Relaxed structures from a DFT study of an O vacancy holding one H in amorphous In-Ga-Zn oxide (In:Ga:Zn = 1:4:1)

They can include metastable forms and reference structures, such as a clean host or a free molecule. Learned potentials proposed many of the starting structures, and made any amorphous part.

A periodic cell (Ga48HIn12O101Zn12, charge +1), relaxed in r2SCAN:
174
Lattice="13.0809 0 0 0 13.0809 0 0 0 13.0809" pbc="T T T"
O 5.459 1.386 0.037
O 4.376 8.411 0.118
Ga 1.225 11.013 0.248
O 9.145 1.906 0.453
O 2.108 12.631 0.597
O 12.751 1.826 0.66
O 9.296 8.539 0.659
O 1.421 7.159 0.784
O 3.341 3.712 1.06
Ga 4.904 4.69 1.109
O 4.641 11.295 1.174
O 7.897 12.845 1.187
O 9.293 5.1 1.328
Zn 6.545 11.428 1.362
O 6.443 3.837 1.475
O 12.476 5.729 1.499
O 11.847 8.438 1.47
Ga 11.307 12.139 1.478
In 6.762 1.71 1.576
O 12.965 11.477 1.581
O 1.895 9.937 1.691
Ga 4.94 7.925 1.762
O 6.757 8.205 1.811
Ga 9.862 1.997 2.178
Ga 10.931 5.049 2.199
O 4.529 6.164 2.209
Ga 0.281 7.316 2.226
Ga 10.233 9.081 2.171
Ga 12.851 2.322 2.39
Ga 3.499 10.515 2.366
O 10.278 10.871 2.371
Ga 1.899 13.056 2.355
O 10.565 0.379 2.525
O 3.259 1.259 2.539
O 11.197 3.218 2.505
Zn 7.836 4.49 2.594
Ga 2.82 3.016 2.665
Zn 8.891 12.162 2.783
O 8.311 2.505 2.995
Zn 0.334 10.176 2.989
O 1.067 3.43 3.053
O 0.406 0.703 3.18
O 4.311 9.037 3.15
O 7.188 10.779 3.229
O 6.055 0.802 3.315
Ga 7.385 8.927 3.345
O 3.052 11.972 3.46
O 1.734 6.317 3.576
O 9.174 8.556 3.572
Ga 3.498 5.77 3.726
O 0.133 8.366 3.74
Ga 4.38 0.239 3.832
O 10.724 5.765 3.889
O 3.713 3.923 4.015
O 7.73 5.672 4.057
Zn 9.203 6.87 4.445
Zn 0.764 4.628 4.55
Zn 7.405 1.662 4.575
O 8.452 12.718 4.619
O 0.158 11.24 4.665
Ga 13.078 13.078 4.846
O 6.602 8.582 5.001
Ga 7.072 11.485 4.953
O 6.349 3.245 5.13
O 4.359 6.568 5.139
Ga 1.125 7.544 5.099
O 12.234 3.606 5.245
In 4.486 8.7 5.232
O 5.405 12.127 5.3
O 3.962 1.207 5.364
Ga 10.892 4.797 5.445
O 11.478 0.705 5.455
Ga 7.397 4.694 5.536
Ga 4.595 2.932 5.601
O 2.473 8.722 5.697
Ga 9.748 0.326 5.75
O 1.013 5.909 5.988
O 0.99 0.898 6.134
O 8.685 1.751 6.138
O 9.185 4.405 6.198
Ga 0.529 10.345 6.224
O 8.977 7.417 6.351
O 7.806 10.544 6.423
Ga 7.626 8.676 6.558
Ga 5.008 0.185 6.717
O 11.511 5.964 6.744
O 0.261 8.565 6.713
In 12.511 2.248 6.817
O 3.754 4.124 6.774
Ga 4.596 5.765 6.772
O 6.436 5.482 6.904
O 1.872 11.466 6.953
O 4.758 9.742 7.072
O 5.204 1.875 7.422
Ga 9.205 2.97 7.426
O 12.228 10.754 7.431
O 9.765 12.486 7.371
Ga 0.168 5.582 7.631
Ga 10.205 6.848 7.645
Zn 2.149 8.199 7.645
Ga 3.432 10.841 7.717
O 0.603 3.764 7.827
Ga 1.298 13.073 7.799
Ga 8.169 11.682 7.861
H 4.127 12.357 7.873
O 6.805 12.913 7.904
O 4.04 6.935 8.048
O 12.552 0.496 8.204
O 10.837 2.612 8.184
O 6.99 8.124 8.201
Ga 11.383 12.11 8.164
In 2.58 3.317 8.289
Zn 12.218 9.026 8.316
Ga 6.632 1.597 8.523
O 7.827 3.004 8.611
In 7.426 6.116 8.606
O 1.562 6.621 8.649
O 10.425 8.39 8.642
O 2.261 1.342 8.708
O 9.421 5.697 8.883
In 5.054 8.669 8.959
O 2.797 9.63 8.973
O 12.289 6.132 9.215
O 8.6 10.681 9.309
O 1.575 12.179 9.682
Ga 3.155 6.281 9.751
In 11.347 1.342 9.852
O 3.199 4.418 9.925
O 0.294 8.992 9.868
Ga 9.441 9.125 9.996
O 11.083 12.258 9.96
O 6.431 5.281 10.136
Ga 0.47 7.172 10.216
O 6.133 1.854 10.29
O 5.376 10.183 10.291
Ga 1.47 10.396 10.364
Ga 1.762 0.802 10.457
Zn 7.098 3.517 10.467
In 10.864 5.409 10.48
O 4.553 7.326 10.547
O 0.095 1.642 10.815
In 7.24 10.72 10.912
O 9.689 1.341 11.091
O 8.031 8.714 11.088
O 1.999 6.756 11.227
O 10.747 9.609 11.244
Ga 5.934 0.538 11.545
Ga 5.683 6.267 11.495
Ga 11.461 11.301 11.459
O 7.574 12.7 11.506
O 11.328 3.65 11.615
O 4.556 12.426 11.583
O 2.764 1.692 11.694
O 8.449 4.112 11.727
O 9.814 6.538 11.82
O 12.451 6.729 11.765
O 0.142 11.055 11.807
In 3.064 3.725 11.96
O 2.425 10.025 11.97
Ga 9.713 2.866 12.079
Ga 12.952 2.78 12.25
O 1.018 4.218 12.331
In 4.531 10.402 12.262
O 4.673 5.039 12.395
Ga 8.975 0.157 12.616
Zn 2.593 8.05 12.592
In 11.039 8.051 12.627
O 7.024 6.684 12.729
Ga 8.56 5.635 12.787
O 10.547 12.215 12.83
O 6.754 10.175 12.913
Zn 3.686 0.442 13.022
Ga 0.512 5.857 12.958
Ga 7.593 8.508 13.045

A periodic cell (Ga48HIn12O101Zn12, charge +1), relaxed in HSE06:
174
Lattice="13.0809 0 0 0 13.0809 0 0 0 13.0809" pbc="T T T"
O 5.472 1.364 0.039
O 4.354 8.417 0.131
Ga 1.226 11.041 0.248
O 9.182 1.892 0.433
O 12.748 1.861 0.638
O 9.282 8.536 0.648
O 2.109 12.651 0.614
O 1.389 7.168 0.794
O 3.333 3.707 1.07
Ga 4.892 4.683 1.118
O 4.649 11.279 1.161
O 7.894 12.854 1.181
O 9.284 5.1 1.342
Zn 6.554 11.418 1.347
O 6.418 3.82 1.499
O 12.455 5.728 1.504
O 11.809 8.422 1.464
Ga 11.292 12.12 1.466
In 6.745 1.701 1.585
O 12.936 11.44 1.551
O 1.905 9.972 1.691
Ga 4.93 7.92 1.764
O 6.743 8.199 1.806
Ga 9.869 1.985 2.16
Ga 10.92 5.033 2.214
O 4.525 6.159 2.216
Ga 0.223 7.333 2.206
Ga 10.204 9.077 2.161
Ga 12.861 2.321 2.37
Ga 3.516 10.518 2.363
O 10.256 10.862 2.354
Ga 1.943 13.075 2.37
O 10.568 0.368 2.507
O 11.2 3.205 2.503
O 3.278 1.276 2.578
Zn 7.826 4.478 2.6
Ga 2.824 3.027 2.686
Zn 8.888 12.168 2.776
O 8.314 2.488 2.967
Zn 0.352 10.188 2.988
O 1.069 3.416 3.062
O 0.418 0.697 3.157
O 4.314 9.037 3.152
O 7.184 10.771 3.227
O 6.065 0.805 3.324
Ga 7.369 8.924 3.338
O 3.087 11.979 3.454
O 1.757 6.296 3.607
O 9.153 8.541 3.556
Ga 3.516 5.762 3.749
O 0.148 8.362 3.724
Ga 4.399 0.245 3.855
O 10.714 5.748 3.902
O 3.718 3.92 4.038
O 7.734 5.65 4.076
Zn 9.195 6.867 4.447
Zn 7.417 1.677 4.568
Zn 0.761 4.633 4.555
O 8.468 12.696 4.618
O 0.17 11.257 4.657
Ga 0 0.012 4.829
Ga 7.084 11.477 4.948
O 6.596 8.588 4.998
Ga 1.141 7.537 5.08
O 6.354 3.246 5.155
O 4.386 6.556 5.156
In 4.487 8.682 5.228
O 12.228 3.616 5.268
O 5.43 12.134 5.306
O 11.483 0.699 5.449
O 3.978 1.199 5.387
Ga 10.887 4.801 5.468
Ga 4.609 2.919 5.638
Ga 7.398 4.693 5.561
Ga 9.758 0.312 5.739
O 2.49 8.692 5.69
O 0.981 5.926 5.997
O 0.982 0.908 6.126
O 8.703 1.74 6.117
O 9.185 4.394 6.218
Ga 0.512 10.367 6.219
O 8.968 7.429 6.356
O 7.804 10.539 6.424
Ga 7.612 8.676 6.556
Ga 5.027 0.172 6.729
O 0.277 8.591 6.701
In 12.514 2.25 6.813
O 3.768 4.114 6.806
Ga 4.603 5.759 6.793
O 11.491 5.97 6.767
O 6.441 5.473 6.933
O 1.863 11.473 6.952
O 4.742 9.729 7.063
O 5.231 1.859 7.424
Ga 9.21 2.941 7.418
O 12.205 10.761 7.407
O 9.766 12.48 7.362
Ga 0.154 5.596 7.639
Zn 2.143 8.197 7.636
Ga 10.189 6.869 7.651
Ga 3.423 10.835 7.697
Ga 1.306 0.007 7.787
O 0.592 3.778 7.826
Ga 8.175 11.676 7.856
H 4.126 12.352 7.879
O 6.81 12.898 7.913
O 4.029 6.929 8.057
O 12.559 0.495 8.194
O 10.842 2.584 8.17
O 6.96 8.121 8.191
Ga 11.385 12.12 8.152
In 2.554 3.347 8.302
Zn 12.228 9.039 8.302
Ga 6.64 1.575 8.538
O 7.854 2.959 8.618
In 7.415 6.138 8.623
O 10.432 8.408 8.639
O 2.25 1.37 8.694
O 1.552 6.63 8.658
O 9.406 5.741 8.905
In 5.033 8.668 8.958
O 2.799 9.641 8.965
O 12.288 6.145 9.23
O 8.594 10.687 9.313
O 1.588 12.2 9.673
In 11.353 1.336 9.839
Ga 3.14 6.291 9.762
O 3.169 4.429 9.941
O 0.3 9.013 9.861
O 11.102 12.259 9.948
Ga 9.46 9.153 9.995
O 6.443 5.269 10.137
Ga 0.467 7.197 10.22
O 6.151 1.836 10.299
O 5.382 10.151 10.306
Ga 1.753 0.825 10.437
Ga 1.476 10.417 10.362
Zn 7.117 3.506 10.455
In 10.864 5.43 10.479
O 4.565 7.304 10.537
O 0.089 1.665 10.797
In 7.236 10.705 10.91
O 9.706 1.339 11.075
O 8.059 8.723 11.084
O 1.991 6.786 11.228
O 10.763 9.615 11.249
Ga 5.678 6.239 11.492
Ga 11.476 11.308 11.452
O 7.585 12.678 11.51
Ga 5.953 0.523 11.552
O 11.321 3.667 11.592
O 4.577 12.412 11.579
O 2.76 1.706 11.675
O 8.441 4.093 11.751
O 9.824 6.515 11.842
O 12.446 6.755 11.771
O 0.158 11.088 11.794
In 3.05 3.729 11.971
O 2.425 10.045 11.97
Ga 9.722 2.859 12.06
Ga 12.943 2.805 12.227
O 1.012 4.238 12.332
In 4.53 10.393 12.262
O 4.667 5.025 12.403
Ga 8.982 0.155 12.61
Zn 2.567 8.071 12.612
In 11.016 8.053 12.622
O 7.03 6.677 12.709
Ga 8.559 5.619 12.795
O 10.547 12.208 12.818
O 6.751 10.159 12.901
Zn 3.683 0.437 12.982
Ga 0.492 5.869 12.962
Ga 7.587 8.498 13.032

A periodic cell (Ga48HIn12O101Zn12, net moment 1 μB), relaxed in r2SCAN:
174
Lattice="13.0809 0 0 0 13.0809 0 0 0 13.0809" pbc="T T T"
Zn 3.737 0.513 0
O 4.422 8.418 0.129
Ga 1.293 10.961 0.213
O 9.136 1.923 0.47
O 2.153 12.59 0.501
O 12.804 1.809 0.691
O 9.337 8.565 0.683
O 1.469 7.154 0.766
O 3.37 3.752 1.053
Ga 4.933 4.723 1.093
O 4.693 11.276 1.212
O 7.957 12.84 1.206
O 9.307 5.114 1.322
O 6.502 3.903 1.415
Zn 6.597 11.432 1.38
In 6.838 1.769 1.51
O 12.485 5.774 1.506
O 11.916 8.483 1.472
Ga 11.403 12.187 1.504
O 1.917 9.905 1.676
O 0.031 11.621 1.662
Ga 4.975 7.938 1.779
O 6.793 8.22 1.826
Ga 9.877 2.02 2.192
Ga 10.941 5.08 2.202
O 4.561 6.177 2.217
Ga 0.366 7.331 2.237
Ga 10.298 9.101 2.185
Ga 1.797 13.016 2.248
O 3.21 1.239 2.355
Ga 12.86 2.341 2.417
Ga 3.513 10.51 2.375
O 10.401 10.892 2.4
O 10.615 0.416 2.527
O 11.214 3.247 2.485
Ga 2.829 3 2.629
Zn 7.853 4.52 2.603
Zn 8.967 12.151 2.787
O 8.33 2.535 3.003
O 1.083 3.471 3.023
Zn 0.374 10.196 3.004
O 0.447 0.766 3.238
O 6.023 0.915 3.21
O 4.317 9.031 3.167
O 7.265 10.786 3.239
Ga 7.444 8.938 3.354
O 3.013 12.001 3.384
O 1.755 6.339 3.565
O 9.235 8.557 3.576
Ga 4.367 0.279 3.688
Ga 3.512 5.746 3.713
O 0.176 8.389 3.746
O 10.73 5.756 3.909
O 3.711 3.902 3.988
O 7.752 5.668 4.085
Zn 0.773 4.613 4.545
Zn 9.216 6.877 4.475
Zn 7.374 1.638 4.551
O 8.502 12.733 4.6
O 0.11 11.263 4.678
Ga 0.041 0.025 4.886
O 6.652 8.555 4.99
Ga 7.107 11.519 4.963
O 6.34 3.234 5.131
O 4.399 6.505 5.13
Ga 1.142 7.549 5.119
O 3.802 1.227 5.194
O 12.239 3.574 5.244
In 4.524 8.633 5.239
O 5.5 12.296 5.173
O 11.496 0.71 5.477
Ga 7.404 4.667 5.549
Ga 10.896 4.764 5.455
Ga 4.597 2.856 5.599
O 2.523 8.629 5.749
Ga 9.759 0.343 5.769
H 3.387 11.479 5.801
O 0.989 5.893 5.966
O 8.678 1.763 6.104
O 1.006 0.875 6.225
O 9.191 4.394 6.22
Ga 0.234 10.362 6.263
O 8.989 7.44 6.373
O 7.835 10.566 6.425
Ga 4.549 0.041 6.594
Ga 7.622 8.702 6.576
O 0.216 8.559 6.696
In 12.495 2.229 6.843
O 3.781 4.065 6.785
Ga 4.611 5.716 6.773
O 11.507 5.918 6.775
O 6.457 5.466 6.915
O 4.833 9.697 7.028
O 5.141 1.685 7.28
O 11.803 10.595 7.341
O 1.464 11.316 7.271
Ga 9.164 2.938 7.444
Ga 3.375 10.884 7.359
O 9.728 12.584 7.432
Ga 0.187 5.563 7.628
Ga 10.169 6.777 7.651
Zn 2.092 8.285 7.675
O 0.614 3.743 7.814
Ga 8.187 11.67 7.909
Ga 1.244 13.042 7.923
O 4.115 6.878 8.069
O 12.487 0.436 8.225
O 10.811 2.599 8.206
O 6.999 8.161 8.225
Ga 11.308 12.052 8.209
O 6.816 12.769 8.22
In 2.583 3.284 8.295
Zn 12.185 8.971 8.351
Ga 6.531 1.47 8.466
O 7.729 2.916 8.553
In 7.388 6.159 8.627
O 1.585 6.638 8.609
O 2.225 1.334 8.785
O 10.465 8.218 8.765
O 9.38 5.625 8.89
In 5.009 8.753 8.937
O 2.893 9.717 8.863
O 12.356 6.041 9.254
O 8.692 10.62 9.313
Ga 3.201 6.281 9.706
O 0.388 8.979 9.794
O 1.526 12.209 9.822
In 11.348 1.31 9.867
O 3.203 4.417 9.912
Ga 9.458 9.063 10.03
O 11.1 12.223 10.014
O 6.034 1.857 10.231
O 6.426 5.287 10.154
Ga 0.508 7.151 10.205
O 5.429 10.172 10.346
Ga 1.584 10.382 10.296
Zn 7.067 3.488 10.39
In 10.857 5.411 10.476
O 4.558 7.372 10.54
Ga 1.773 0.817 10.557
O 0.082 1.655 10.848
In 7.292 10.736 10.894
O 9.718 1.33 11.129
O 8.04 8.697 11.116
O 2.036 6.73 11.197
O 10.768 9.574 11.258
Ga 5.946 0.545 11.502
Ga 5.69 6.317 11.492
Ga 11.487 11.258 11.503
O 7.601 12.713 11.522
O 4.566 12.448 11.634
O 11.318 3.675 11.671
O 8.421 4.096 11.697
O 2.768 1.741 11.761
O 9.832 6.523 11.845
O 12.481 6.758 11.762
O 2.489 9.991 11.923
O 0.134 10.906 11.872
In 3.064 3.778 11.961
Ga 9.698 2.874 12.083
Ga 12.939 2.79 12.282
In 4.583 10.424 12.284
O 1.008 4.228 12.351
O 4.656 5.11 12.393
Zn 2.667 8.014 12.549
Ga 9.005 0.143 12.641
O 7.037 6.695 12.739
In 11.07 8.041 12.654
Ga 8.547 5.612 12.775
O 6.82 10.201 12.922
O 10.603 12.218 12.869
Ga 0.514 5.87 12.966
O 5.528 1.439 13.071
Ga 7.629 8.522 13.058

A periodic cell (Ga48HIn12O101Zn12, net moment 1 μB), relaxed in HSE06:
174
Lattice="13.0809 0 0 0 13.0809 0 0 0 13.0809" pbc="T T T"
O 5.527 1.399 -0.001
O 4.39 8.424 0.141
Ga 1.266 11.012 0.233
O 9.166 1.905 0.44
O 12.779 1.853 0.648
O 2.139 12.63 0.568
O 9.314 8.535 0.674
O 1.43 7.163 0.781
O 3.35 3.75 1.067
Ga 4.914 4.715 1.109
O 4.693 11.269 1.183
O 7.944 12.846 1.187
O 9.305 5.102 1.328
Zn 6.597 11.422 1.358
In 6.817 1.755 1.518
O 6.465 3.877 1.451
O 12.478 5.741 1.516
O 11.859 8.421 1.483
Ga 11.346 12.132 1.474
O 13.01 11.496 1.582
O 1.933 9.956 1.686
Ga 4.958 7.935 1.778
O 6.773 8.211 1.82
Ga 9.886 1.996 2.163
Ga 10.935 5.047 2.215
O 4.543 6.177 2.222
Ga 0.316 7.314 2.24
Ga 10.256 9.074 2.179
Ga 1.93 13.07 2.319
O 3.284 1.278 2.447
Ga 12.875 2.321 2.379
Ga 3.537 10.519 2.369
O 10.325 10.863 2.368
O 10.609 0.387 2.494
O 11.22 3.217 2.49
Zn 7.85 4.499 2.602
Ga 2.843 3.025 2.669
Zn 8.938 12.155 2.774
O 8.34 2.515 2.968
O 1.083 3.426 3.049
Zn 0.378 10.195 2.992
O 0.457 0.719 3.185
O 6.071 0.899 3.232
O 4.326 9.037 3.169
O 7.234 10.778 3.242
Ga 7.41 8.934 3.35
O 3.098 12.008 3.409
O 1.749 6.319 3.582
O 9.195 8.537 3.567
Ga 3.511 5.754 3.734
O 0.174 8.38 3.736
Ga 4.435 0.283 3.764
O 10.713 5.733 3.914
O 3.708 3.924 4.024
O 7.746 5.641 4.094
Zn 7.402 1.657 4.549
Zn 9.2 6.866 4.471
Zn 0.764 4.612 4.551
O 8.53 12.695 4.601
O 0.14 11.268 4.664
Ga 0.043 0.026 4.857
O 6.63 8.565 4.994
Ga 7.127 11.508 4.966
O 4.392 6.52 5.15
Ga 1.139 7.547 5.111
O 6.35 3.228 5.169
In 4.509 8.643 5.24
O 5.546 12.318 5.212
O 3.836 1.222 5.253
O 12.227 3.59 5.268
O 11.507 0.703 5.455
Ga 10.885 4.773 5.475
Ga 7.4 4.67 5.571
Ga 4.628 2.838 5.682
O 2.515 8.631 5.731
Ga 9.779 0.32 5.751
H 3.457 11.569 5.863
O 0.965 5.907 5.973
O 8.711 1.748 6.078
O 0.996 0.89 6.193
O 9.186 4.383 6.236
Ga 0.277 10.371 6.247
O 8.971 7.44 6.374
O 7.834 10.553 6.434
Ga 4.59 0.028 6.645
Ga 7.604 8.695 6.574
O 0.23 8.576 6.688
In 12.502 2.232 6.83
O 3.796 4.066 6.828
Ga 4.606 5.727 6.788
O 11.487 5.936 6.786
O 6.451 5.468 6.933
O 4.805 9.685 7.036
O 1.509 11.344 7.231
O 5.169 1.679 7.317
O 11.852 10.622 7.32
Ga 9.174 2.909 7.428
Ga 3.398 10.906 7.419
O 9.742 12.561 7.41
Ga 0.169 5.587 7.634
Ga 10.16 6.811 7.655
Zn 2.104 8.287 7.667
O 0.594 3.766 7.814
Ga 8.202 11.661 7.907
Ga 1.261 13.063 7.887
O 4.083 6.885 8.075
O 12.506 0.445 8.206
O 10.819 2.572 8.184
O 6.971 8.149 8.215
Ga 11.332 12.066 8.182
O 6.835 12.761 8.21
In 2.547 3.332 8.312
Zn 12.199 8.993 8.329
Ga 6.556 1.452 8.492
O 7.763 2.881 8.559
In 7.383 6.169 8.633
O 1.568 6.652 8.621
O 2.217 1.373 8.749
O 10.463 8.267 8.74
O 9.372 5.679 8.906
In 4.995 8.74 8.941
O 2.882 9.724 8.879
O 12.34 6.079 9.257
O 8.686 10.629 9.327
Ga 3.178 6.298 9.726
In 11.353 1.304 9.845
O 0.376 9.008 9.8
O 1.557 12.235 9.784
O 3.168 4.435 9.935
Ga 9.483 9.091 10.034
O 11.121 12.224 9.985
O 6.439 5.273 10.145
O 6.066 1.84 10.249
Ga 0.496 7.186 10.21
Ga 1.567 10.416 10.314
Zn 7.089 3.48 10.383
O 5.431 10.139 10.354
Ga 1.762 0.847 10.51
In 10.857 5.428 10.467
O 4.575 7.342 10.533
O 0.078 1.683 10.813
In 7.284 10.714 10.894
O 9.728 1.328 11.099
O 8.071 8.704 11.114
O 2.023 6.781 11.2
O 10.792 9.576 11.27
Ga 5.96 0.526 11.51
Ga 5.687 6.277 11.487
Ga 11.502 11.267 11.48
O 7.603 12.687 11.515
O 11.308 3.686 11.629
O 4.581 12.428 11.613
O 2.762 1.746 11.729
O 8.417 4.08 11.718
O 12.474 6.774 11.769
O 0.167 10.99 11.827
O 9.84 6.502 11.854
O 2.476 10.026 11.939
In 3.053 3.773 11.975
Ga 9.707 2.864 12.057
Ga 12.931 2.819 12.242
O 1.006 4.249 12.339
In 4.573 10.408 12.276
O 4.659 5.077 12.401
Ga 9.002 0.14 12.621
Zn 2.621 8.053 12.582
O 7.041 6.681 12.718
In 11.046 8.032 12.656
Ga 8.553 5.6 12.779
O 10.578 12.2 12.833
O 6.809 10.179 12.909
Zn 3.724 0.484 13.018
Ga 0.495 5.879 12.97
Ga 7.618 8.506 13.045

A periodic cell (Ga48HIn12O101Zn12, charge -1), relaxed in r2SCAN:
174
Lattice="13.0809 0 0 0 13.0809 0 0 0 13.0809" pbc="T T T"
O 4.427 8.382 0.147
Ga 1.227 10.91 0.308
O 9.141 1.901 0.459
O 2.113 12.539 0.536
O 12.782 1.821 0.668
O 9.311 8.455 0.675
O 1.439 7.134 0.788
O 3.329 3.768 1.063
Ga 4.905 4.72 1.112
O 4.668 11.247 1.24
O 7.929 12.834 1.188
O 9.318 5.076 1.297
Zn 6.573 11.429 1.386
In 6.82 1.753 1.476
O 6.459 3.879 1.462
O 12.498 5.711 1.506
O 11.862 8.415 1.469
Ga 11.329 12.125 1.483
O 13.007 11.509 1.682
Ga 4.977 7.967 1.812
O 1.89 9.892 1.793
O 6.788 8.248 1.855
Ga 9.883 1.99 2.183
Ga 10.944 5.045 2.19
O 4.543 6.205 2.207
Ga 0.315 7.301 2.247
Ga 10.248 9.066 2.159
O 3.239 1.256 2.273
O 10.273 10.861 2.346
Ga 1.842 13.045 2.262
Ga 12.875 2.338 2.392
Ga 3.493 10.519 2.429
O 10.567 0.363 2.522
O 11.217 3.215 2.506
Zn 7.851 4.508 2.594
Ga 2.853 3.004 2.659
Zn 8.892 12.158 2.82
O 8.342 2.531 2.981
O 1.1 3.424 3.071
Zn 0.345 10.173 3.084
O 0.405 0.716 3.16
O 6.1 0.836 3.189
O 4.321 9.049 3.213
O 7.2 10.817 3.29
Ga 7.402 8.969 3.401
O 3.027 12.042 3.414
Ga 4.406 0.297 3.611
O 1.705 6.353 3.561
O 9.2 8.6 3.592
Ga 3.477 5.838 3.7
O 0.074 8.35 3.764
O 10.749 5.757 3.886
O 3.727 4.01 3.951
O 7.781 5.753 4.011
Zn 9.268 6.914 4.452
Zn 7.414 1.681 4.56
Zn 0.78 4.596 4.571
O 8.428 12.768 4.644
O 0.214 11.246 4.743
Ga 13.033 13.077 4.812
O 3.871 1.464 4.95
O 6.41 3.353 4.951
O 6.594 8.59 5.037
Ga 7.007 11.571 5.012
O 4.335 6.591 5.146
Ga 1.08 7.555 5.13
O 5.332 12.245 5.196
O 12.244 3.585 5.279
In 4.467 8.737 5.316
O 11.456 0.726 5.41
Ga 10.913 4.786 5.448
Ga 4.686 3.01 5.484
Ga 7.435 4.766 5.482
O 2.442 8.703 5.697
Ga 9.744 0.331 5.798
O 0.977 0.956 6.014
O 1.015 5.895 5.978
O 8.691 1.771 6.167
O 9.19 4.437 6.171
Ga 0.583 10.364 6.334
Ga 4.434 0.287 6.446
O 8.989 7.463 6.351
O 7.769 10.587 6.454
Ga 7.617 8.713 6.588
O 11.519 5.98 6.734
O 3.813 4.074 6.775
Ga 4.59 5.748 6.754
O 0.261 8.547 6.754
In 12.507 2.224 6.879
O 6.444 5.496 6.856
O 5.405 1.764 7.034
O 1.931 11.353 7.133
Ga 2.185 0.168 7.169
O 4.687 9.694 7.172
Ga 9.177 3.022 7.445
O 12.175 10.701 7.415
O 9.845 12.436 7.366
Ga 0.177 5.577 7.628
Ga 10.19 6.832 7.636
Zn 2.148 8.223 7.669
O 0.625 3.77 7.808
Ga 8.266 11.669 7.928
O 4.077 6.856 8.087
Ga 3.482 10.869 8.109
O 12.44 0.618 8.217
O 10.8 2.78 8.244
O 7.006 8.104 8.222
Ga 11.511 12.139 8.175
In 2.58 3.321 8.306
Zn 12.198 9.016 8.347
O 6.969 12.824 8.293
Ga 6.609 1.509 8.391
O 7.73 3.02 8.545
In 7.404 6.083 8.588
O 1.568 6.597 8.647
O 2.21 1.345 8.685
O 10.436 8.308 8.707
O 9.401 5.652 8.847
H 4.295 11.966 8.79
In 5.056 8.619 8.999
O 2.773 9.446 9.116
O 12.303 6.062 9.225
O 8.637 10.589 9.341
In 11.31 1.34 9.829
Ga 3.159 6.256 9.758
O 3.218 4.396 9.936
O 0.238 8.933 9.919
Ga 9.416 9.042 10.039
O 1.63 12.035 9.98
O 11.146 12.205 9.98
O 6.444 5.275 10.147
O 6.02 1.847 10.159
Ga 0.466 7.122 10.221
Ga 1.682 0.709 10.388
Zn 7.05 3.465 10.404
In 10.845 5.348 10.444
O 5.39 10.067 10.399
Ga 1.459 10.286 10.48
O 4.539 7.289 10.588
O 0.058 1.623 10.812
In 7.237 10.73 10.902
O 9.682 1.323 11.098
O 7.986 8.668 11.115
O 1.993 6.703 11.237
O 10.687 9.564 11.291
Ga 5.941 0.555 11.463
Ga 5.699 6.251 11.514
Ga 11.458 11.237 11.473
O 7.582 12.706 11.51
O 2.716 1.66 11.636
O 11.316 3.643 11.651
O 8.408 4.074 11.705
O 4.622 12.395 11.653
O 9.809 6.506 11.778
O 12.452 6.67 11.774
In 3.085 3.667 11.963
O 0.054 10.783 11.971
Ga 9.696 2.853 12.073
O 2.435 9.927 12.079
Ga 12.961 2.752 12.237
O 1.031 4.186 12.333
In 4.54 10.384 12.32
O 4.683 5.014 12.388
Ga 8.985 0.129 12.622
Zn 2.658 7.971 12.596
In 11.064 8.003 12.628
Ga 8.559 5.609 12.761
O 7.025 6.661 12.77
O 10.573 12.21 12.837
O 6.813 10.192 12.94
Zn 3.661 0.468 12.962
O 5.494 1.47 13.018
Ga 0.536 5.827 12.961
Ga 7.606 8.504 13.056
